Relaxed crystal structures

CaTa2O4 (Pmc21), relaxed in r2SCAN:
{"group": "Pmc2_1", "cell": {"a": 5.965, "b": 5.812, "c": 5.061}, "sites": [["Ca", "2a", 0, 0.1827, 0], ["Ta", "2b", 0.5, 0.127, 0.3472], ["Ta", "2b", 0.5, 0.6244, 0.3436], ["O", "4c", 0.2739, 0.1183, 0.6792], ["O", "4c", 0.2847, 0.6224, 0.6781]]}

Ca2NbO4 (Cmmm), relaxed in r2SCAN:
{"group": "Cmmm", "cell": {"a": 7.026, "b": 9.199, "c": 6.346}, "sites": [["Nb", "4k", 0, 0, 0.2309], ["Ca", "4e", 0.25, 0.25, 0], ["Ca", "4f", 0.25, 0.25, 0.5], ["O", "4g", 0.2172, 0, 0], ["O", "4h", 0.1855, 0, 0.5], ["O", "8n", 0, 0.2161, 0.2452]]}

CaNb2O4 (Pc), relaxed in r2SCAN:
{"group": "Pc", "cell": {"a": 6.323, "b": 5.833, "c": 5.079, "beta": 108.67}, "sites": [["Ca", "2a", 0.99, 0.2031, 0.997], ["Nb", "2a", 0.5001, 0.1262, 0.1608], ["Nb", "2a", 0.4895, 0.6258, 0.1553], ["O", "2a", 0.2752, 0.1157, 0.403], ["O", "2a", 0.2783, 0.6256, 0.4059], ["O", "2a", 0.7208, 0.12, 0.5816], ["O", "2a", 0.7062, 0.6182, 0.5745]]}
